Crystal record: NaLaSn2O6 (R3)

NaLaSn2O6 was derived from NaLaTi2O6 (R3; itself a constructed crystal) by replacing Ti by Sn.

How was it computed?
PBEsol: plane-wave DFT (our DFT code), gave the structure
HSE06: hybrid DFT (our DFT code), relaxed for itself
SevenNet-l3i5: machine-learned potential, relaxed for itself

Computing times, on virtual CPUs of a shared AMD EPYC server
Method | k-points | One run
PBEsol (our DFT code) | 6×6×6 | 34 s on 1 CPU
r2SCAN (our DFT code) | 6×6×6 | 29 s on 1 CPU
HSE06 (our DFT code) | 3×3×3 | 45 s on 1 CPU
HSE12s (our DFT code) | 3×3×3 | 54 s on 1 CPU
RPA@r2SCAN (VASP) | n/a | not given
SevenNet-l3i5 | n/a | under 1 s on 1 CPU
One run is the wall time to compute the 10-atom cell from scratch, at fixed geometry with those k-points, plus any analysis of its bands, orbitals and charges, which differs between methods. Semilocal runs correct the energies, forces and stresses of HSE06 (our DFT code) and HSE12s (our DFT code) for a coarse k-mesh, and a single run's time leaves them out. The RPA's time for a cell covers about twenty starts of its program, on the primitive cell and several k-meshes, which count as one run.

The HSE06 k-mesh is coarse, which can put its gap about 0.05 eV off.

Where are the atoms?
The crystal is trigonal (R3). Its primitive cell in extended XYZ format, in Å:
10
Lattice="2.8407 1.6401 4.5895 -2.8407 1.6401 4.5895 0 -3.2801 4.5895" pbc="T T T"
O 1.16 2.041 7.065
O 1.188 -2.025 7.065
O -2.348 -0.016 7.065
O -1.156 -1.214 4.791
O -0.473 1.608 4.791
O 1.629 -0.394 4.791
Na 0 0 0.061
Sn 0 0 10.459
Sn 0 0 3.596
La 0 0 6.95

Na has 3 O at 2.37 Å; La has 3 O at 2.35 Å; Sn has 6 O at 2.05 to 2.08 Å.

What does the calculation predict?
Property | Method and value
Band gap (eV) | PBEsol gives 2.21, HSE06 gives 3.89
Formation energy (eV/atom) | PBEsol gives −2.174, HSE06 gives −2.157, SevenNet-l3i5 gives −2.103
Volume per atom (Å³) | PBEsol gives 12.83, HSE06 gives 12.76, SevenNet-l3i5 gives 13.32
Harmonic-mean electron mass (m_e) | PBEsol gives 0.418, HSE06 gives 0.386
Harmonic-mean hole mass (m_e) | PBEsol gives 1.69, HSE06 gives 1.60
Long-wavelength refractive index | PBEsol gives 2.15

In PBEsol the gap is indirect; the valence edge is mainly O p; the conduction edge is mainly Sn s, O p and O s. MS1 in the program VASP has no result, as its relaxation didn't settle in 14 steps.

What is known of its stability?
At 0 K, PBEsol finds it unstable against strain. r2SCAN in our DFT code and the hybrid HSE12s in our DFT code relax the crystal into a higher symmetry, or very nearly so. The RPA's numerical error is about 5 meV per atom in a crystal with a clear gap and 15 in one without, or at times three times that, so it doesn't resolve smaller differences. In RPA@r2SCAN (VASP), at the PBEsol geometry and so with some strain energy, this crystal's formation energy from the elements is −2.373 eV/atom.